Relaxed structures from a DFT study of BaTiO3 (P4mm); tetragonal perovskite structure, in shear on (010) along [001]

They can include metastable forms, forms that only their symmetry keeps from distorting, and reference structures, such as a clean host or a free molecule. Many lattices were held, and may come from another functional.

The crystal (BaTiO3), relaxed in r2SCAN with its shear strain held at 1.4% and its other strains free:
{"group": "Pm", "cell": {"a": 4.056, "b": 3.961, "c": 4.06, "beta": 90.78}, "sites": [["Ba", "1a", 0.0041, 0, 0.0098], ["O", "1a", 0.523, 0, 0.4905], ["O", "1b", 0.0333, 0.5, 0.4941], ["O", "1b", 0.5193, 0.5, 0.9799], ["Ti", "1b", 0.4882, 0.5, 0.5257]]}

The crystal (BaTiO3), relaxed in r2SCAN with its shear strain held at 3.5% and its other strains free:
{"group": "Pm", "cell": {"a": 4.056, "b": 3.957, "c": 4.079, "beta": 91.95}, "sites": [["Ba", "1a", 0.0037, 0, 0.011], ["O", "1a", 0.5236, 0, 0.4897], ["O", "1b", 0.0329, 0.5, 0.4927], ["O", "1b", 0.5201, 0.5, 0.9785], ["Ti", "1b", 0.4877, 0.5, 0.528]]}

The crystal (BaTiO3), relaxed in r2SCAN with its shear strain held at 2.45% and its other strains free:
{"group": "Pm", "cell": {"a": 4.057, "b": 3.959, "c": 4.067, "beta": 91.37}, "sites": [["Ba", "1a", 0.0039, 0, 0.0103], ["O", "1a", 0.5233, 0, 0.4901], ["O", "1b", 0.0331, 0.5, 0.4935], ["O", "1b", 0.5197, 0.5, 0.9794], ["Ti", "1b", 0.488, 0.5, 0.5267]]}

The crystal (BaTiO3), relaxed in r2SCAN with its shear strain held at 1.92% and its other strains free:
{"group": "Pm", "cell": {"a": 4.056, "b": 3.96, "c": 4.064, "beta": 91.08}, "sites": [["Ba", "1a", 0.0041, 0, 0.0099], ["O", "1a", 0.5232, 0, 0.4904], ["O", "1b", 0.0332, 0.5, 0.4938], ["O", "1b", 0.5194, 0.5, 0.9797], ["Ti", "1b", 0.4882, 0.5, 0.5263]]}

The crystal (BaTiO3), relaxed in r2SCAN with its shear strain held at 7% and its other strains free:
{"group": "Pm", "cell": {"a": 4.047, "b": 3.945, "c": 4.14, "beta": 93.85}, "sites": [["Ba", "1a", 0.0031, 0, 0.015], ["O", "1a", 0.5249, 0, 0.4882], ["O", "1b", 0.0314, 0.5, 0.4896], ["O", "1b", 0.5214, 0.5, 0.9737], ["Ti", "1b", 0.4872, 0.5, 0.5335]]}

The crystal (BaTiO3), relaxed in r2SCAN with its shear strain held at 10.5% and its other strains free:
{"group": "Pm", "cell": {"a": 4.025, "b": 3.929, "c": 4.248, "beta": 95.63}, "sites": [["Ba", "1a", 0.0027, 0, 0.0214], ["O", "1a", 0.5268, 0, 0.4867], ["O", "1b", 0.0285, 0.5, 0.4857], ["O", "1b", 0.5228, 0.5, 0.9657], ["Ti", "1b", 0.4873, 0.5, 0.5404]]}

The crystal (BaTiO3), relaxed in r2SCAN with its shear strain held at 17.5% and its other strains free:
{"group": "Pm", "cell": {"a": 3.871, "b": 3.891, "c": 4.755, "beta": 98.4}, "sites": [["Ba", "1a", 0.0002, 0, 0.9418], ["O", "1a", 0.4658, 0, 0.5106], ["O", "1b", 0.4781, 0.5, 0.0666], ["O", "1b", 0.9818, 0.5, 0.5393], ["Ti", "1b", 0.5062, 0.5, 0.4417]]}

The crystal (BaTiO3), relaxed in r2SCAN with its shear strain held at 12.25% and its other strains free:
{"group": "Pm", "cell": {"a": 4.001, "b": 3.919, "c": 4.335, "beta": 96.44}, "sites": [["Ba", "1a", 0.0025, 0, 0.0268], ["O", "1a", 0.5279, 0, 0.4864], ["O", "1b", 0.0262, 0.5, 0.4824], ["O", "1b", 0.5235, 0.5, 0.9597], ["Ti", "1b", 0.4879, 0.5, 0.5446]]}

The crystal (BaTiO3), relaxed in r2SCAN with its shear strain held at 15.75% and its other strains free:
{"group": "Pm", "cell": {"a": 3.933, "b": 3.899, "c": 4.571, "beta": 97.87}, "sites": [["Ba", "1a", 0.0016, 0, 0.0434], ["O", "1a", 0.531, 0, 0.4871], ["O", "1b", 0.021, 0.5, 0.4717], ["O", "1b", 0.5241, 0.5, 0.9446], ["Ti", "1b", 0.4904, 0.5, 0.5533]]}

The crystal (BaTiO3), relaxed in r2SCAN with its shear strain held at 14% and its other strains free:
{"group": "Pm", "cell": {"a": 3.973, "b": 3.909, "c": 4.437, "beta": 97.2}, "sites": [["Ba", "1a", 0.002, 0, 0.0337], ["O", "1a", 0.5293, 0, 0.4863], ["O", "1b", 0.0237, 0.5, 0.4783], ["O", "1b", 0.5242, 0.5, 0.9529], ["Ti", "1b", 0.4888, 0.5, 0.5488]]}

The crystal (BaTiO3), relaxed in r2SCAN with its shear strain held at 14.77% and its other strains free:
{"group": "Pm", "cell": {"a": 3.957, "b": 3.905, "c": 4.493, "beta": 97.5}, "sites": [["Ba", "1a", 0.0019, 0, 0.0376], ["O", "1a", 0.5301, 0, 0.4867], ["O", "1b", 0.0226, 0.5, 0.4756], ["O", "1b", 0.524, 0.5, 0.9494], ["Ti", "1b", 0.4894, 0.5, 0.5508]]}

The crystal (BaTiO3), relaxed in PBEsol with its shear strain held at 1.4% and its other strains free:
{"group": "Pm", "cell": {"a": 4.01, "b": 3.949, "c": 4.014, "beta": 90.79}, "sites": [["Ba", "1a", 0.0054, 0, 0.0083], ["O", "1a", 0.5221, 0, 0.4915], ["O", "1b", 0.0286, 0.5, 0.4938], ["O", "1b", 0.5197, 0.5, 0.9848], ["Ti", "1b", 0.4921, 0.5, 0.5216]]}

The crystal (BaTiO3), relaxed in PBEsol with its shear strain held at 3.5% and its other strains free:
{"group": "Pm", "cell": {"a": 4.012, "b": 3.944, "c": 4.03, "beta": 91.97}, "sites": [["Ba", "1a", 0.0047, 0, 0.01], ["O", "1a", 0.5229, 0, 0.4904], ["O", "1b", 0.0287, 0.5, 0.4923], ["O", "1b", 0.5203, 0.5, 0.9833], ["Ti", "1b", 0.4914, 0.5, 0.524]]}

The crystal (BaTiO3), relaxed in PBEsol with its shear strain held at 2.45% and its other strains free:
{"group": "Pm", "cell": {"a": 4.011, "b": 3.947, "c": 4.02, "beta": 91.38}, "sites": [["Ba", "1a", 0.0052, 0, 0.0089], ["O", "1a", 0.5224, 0, 0.4911], ["O", "1b", 0.0285, 0.5, 0.4932], ["O", "1b", 0.52, 0.5, 0.9841], ["Ti", "1b", 0.492, 0.5, 0.5227]]}

The crystal (BaTiO3), relaxed in PBEsol with its shear strain held at 1.92% and its other strains free:
{"group": "Pm", "cell": {"a": 4.011, "b": 3.948, "c": 4.017, "beta": 91.08}, "sites": [["Ba", "1a", 0.0054, 0, 0.0087], ["O", "1a", 0.5222, 0, 0.4913], ["O", "1b", 0.0285, 0.5, 0.4935], ["O", "1b", 0.5198, 0.5, 0.9844], ["Ti", "1b", 0.4921, 0.5, 0.5222]]}

The crystal (BaTiO3), relaxed in PBEsol with its shear strain held at 7% and its other strains free:
{"group": "Pm", "cell": {"a": 4.009, "b": 3.934, "c": 4.08, "beta": 93.89}, "sites": [["Ba", "1a", 0.0037, 0, 0.0135], ["O", "1a", 0.5246, 0, 0.4885], ["O", "1b", 0.0278, 0.5, 0.4895], ["O", "1b", 0.5216, 0.5, 0.979], ["Ti", "1b", 0.4903, 0.5, 0.5295]]}

The crystal (BaTiO3), relaxed in PBEsol with its shear strain held at 10.5% and its other strains free:
{"group": "Pm", "cell": {"a": 3.993, "b": 3.92, "c": 4.174, "beta": 95.71}, "sites": [["Ba", "1a", 0.0027, 0, 0.0194], ["O", "1a", 0.5266, 0, 0.4867], ["O", "1b", 0.0257, 0.5, 0.4857], ["O", "1b", 0.5232, 0.5, 0.9717], ["Ti", "1b", 0.4898, 0.5, 0.5365]]}

The crystal (BaTiO3), relaxed in PBEsol with its shear strain held at 17.5% and its other strains free:
{"group": "Pm", "cell": {"a": 3.849, "b": 3.879, "c": 4.68, "beta": 98.51}, "sites": [["Ba", "1a", 0.0025, 0, 0.9414], ["O", "1a", 0.464, 0, 0.5117], ["O", "1b", 0.4783, 0.5, 0.0622], ["O", "1b", 0.9832, 0.5, 0.5412], ["Ti", "1b", 0.5041, 0.5, 0.4434]]}

The crystal (BaTiO3), relaxed in PBEsol with its shear strain held at 12.25% and its other strains free:
{"group": "Pm", "cell": {"a": 3.976, "b": 3.91, "c": 4.248, "beta": 96.55}, "sites": [["Ba", "1a", 0.0021, 0, 0.0244], ["O", "1a", 0.5282, 0, 0.4862], ["O", "1b", 0.024, 0.5, 0.4825], ["O", "1b", 0.5238, 0.5, 0.9662], ["Ti", "1b", 0.4899, 0.5, 0.5408]]}

The crystal (BaTiO3), relaxed in PBEsol with its shear strain held at 15.75% and its other strains free:
{"group": "Pm", "cell": {"a": 3.913, "b": 3.889, "c": 4.48, "beta": 97.99}, "sites": [["Ba", "1a", 0.0001, 0, 0.0419], ["O", "1a", 0.5322, 0, 0.4864], ["O", "1b", 0.0194, 0.5, 0.4709], ["O", "1b", 0.5241, 0.5, 0.9503], ["Ti", "1b", 0.4923, 0.5, 0.5506]]}

The crystal (BaTiO3), relaxed in PBEsol with its shear strain held at 14% and its other strains free:
{"group": "Pm", "cell": {"a": 3.951, "b": 3.9, "c": 4.346, "beta": 97.32}, "sites": [["Ba", "1a", 0.0013, 0, 0.0314], ["O", "1a", 0.53, 0, 0.486], ["O", "1b", 0.0219, 0.5, 0.4779], ["O", "1b", 0.5242, 0.5, 0.9592], ["Ti", "1b", 0.4906, 0.5, 0.5454]]}

The crystal (BaTiO3), relaxed in RPBE with its shear strain held at 1.4% and its other strains free:
{"group": "Pm", "cell": {"a": 4.217, "b": 3.965, "c": 4.218, "beta": 90.76}, "sites": [["Ba", "1a", 0.9817, 0, 0.0045], ["O", "1a", 0.5174, 0, 0.4695], ["O", "1b", 0.0319, 0.5, 0.4811], ["O", "1b", 0.505, 0.5, 0.9545], ["Ti", "1b", 0.464, 0.5, 0.5224]]}

The crystal (BaTiO3), relaxed in RPBE with its shear strain held at 0.7% and its other strains free:
{"group": "Pm", "cell": {"a": 4.205, "b": 3.97, "c": 4.217, "beta": 90.38}, "sites": [["Ba", "1a", 0.983, 0, 0.0046], ["O", "1a", 0.5166, 0, 0.4692], ["O", "1b", 0.0311, 0.5, 0.4816], ["O", "1b", 0.5044, 0.5, 0.9543], ["Ti", "1b", 0.465, 0.5, 0.5224]]}

The crystal (BaTiO3), relaxed in RPBE with its shear strain held at 0.35% and its other strains free:
{"group": "Pm", "cell": {"a": 4.203, "b": 3.971, "c": 4.215, "beta": 90.19}, "sites": [["Ba", "1a", 0.9832, 0, 0.0043], ["O", "1a", 0.5165, 0, 0.4692], ["O", "1b", 0.0311, 0.5, 0.4819], ["O", "1b", 0.5041, 0.5, 0.9543], ["Ti", "1b", 0.4651, 0.5, 0.5222]]}
